Relaxed surfaces of SrNi2Si (P63/mmc)

Miller indices refer to the conventional cell with roughly a = 4.0 Å, c = 10.2 Å. A slab's termination, or an adsorbate's site, needn't be the most stable one. Unless it was free, the lattice is the bulk crystal's, which may come from another functional.

A (0001) slab (8 Ni, 4 Si and 4 Sr atoms), relaxed in r2SCAN+rVV10:
16
Lattice="3.9931 0 0 0 6.9163 0 0 0 25.8734" pbc="T T F"
Sr 1.997 1.169 7.957
Ni 0 2.285 9.95
Ni 1.997 5.781 10.035
Si 0 0.005 10.324
Si 1.997 3.447 10.355
Ni 0 4.602 10.551
Ni 1.997 1.154 10.748
Sr 0 2.306 12.942
Sr 1.997 5.765 12.932
Ni 0 4.612 15.125
Ni 1.997 1.143 15.322
Si 1.997 3.463 15.55
Si 0 6.905 15.519
Ni 0 2.323 15.839
Ni 1.997 5.743 15.924
Sr 0 4.627 17.916

A (0001) slab (4 Ni, 2 Si and 2 Sr atoms), relaxed in r2SCAN+rVV10 with the first 4 atoms held:
8
Lattice="3.9931 0 0 -1.9966 3.4582 0 0 0 23.6085" pbc="T T F"
Sr 1.997 1.153 10.672
Ni 0 2.305 12.937
Si 0 0 13.29
Ni 1.997 1.153 13.644
Ni 1.997 1.153 7.778
Si 0 0 8.071
Ni 0 2.305 8.373
Sr 0 2.305 15.781
